Relaxed point defects in Nb5Pt3 (P63/mcm)

Each is one defect in a periodic cell, named by the atoms that it adds and removes. Nearby atoms may have rearranged, and its site needn't be the most stable one. Unless it was free, the lattice is the bulk crystal's, which may come from another functional.

One Nb vacancy (Nb29Pt18, net moment 9.6 μB), relaxed in r2SCAN:
47
Lattice="4.0213 -6.9651 4.9917 -8.0426 0 4.9917 -4.0213 -6.9651 -4.9917" pbc="T T T"
Nb -3.037 -5.255 -1.298
Pt -1.614 -2.764 -1.3
Pt -1.546 -11.148 -1.18
Nb -3.109 -8.694 -1.212
Pt -8.827 -6.986 -1.242
Nb -5.964 -6.982 -1.213
Nb -8.032 -4.65 0
Nb 0 -4.631 0
Nb -8.043 -9.287 0.106
Nb -1.041 -12.275 1.212
Pt -2.385 -9.695 1.18
Pt 0.839 -7.017 1.18
Nb -2.068 -6.891 1.212
Nb -4.978 -5.274 1.213
Pt -2.421 -4.151 1.242
Pt -6.406 -2.792 1.242
Nb -0.987 -1.674 1.213
Pt -6.456 -11.15 1.3
Nb -5.01 -8.672 1.298
Nb -10.091 -6.968 1.298
Pt -7.222 -6.981 1.3
Nb 0 -9.287 2.205
Nb -4.021 -11.61 2.496
Nb -8.041 -4.643 2.496
Nb -0.001 -4.643 2.496
Nb -4.021 -2.322 2.496
Nb -8.043 -9.287 2.787
Pt -1.587 -11.15 3.692
Nb -3.032 -8.672 3.694
Pt -0.821 -6.981 3.692
Nb 2.048 -6.968 3.694
Pt -5.621 -4.151 3.75
Pt -1.637 -2.792 3.75
Nb -7.002 -12.275 3.78
Pt -5.658 -9.695 3.811
Pt -8.881 -7.017 3.811
Nb -5.975 -6.891 3.78
Nb -3.065 -5.274 3.779
Nb -7.056 -1.674 3.779
Nb 0 -9.287 4.886
Nb -0.011 -4.65 4.992
Pt -6.497 -11.148 6.172
Nb -4.934 -8.694 6.203
Nb -2.078 -6.982 6.204
Pt 0.785 -6.986 6.233
Nb -5.005 -5.255 6.29
Pt -6.429 -2.764 6.292
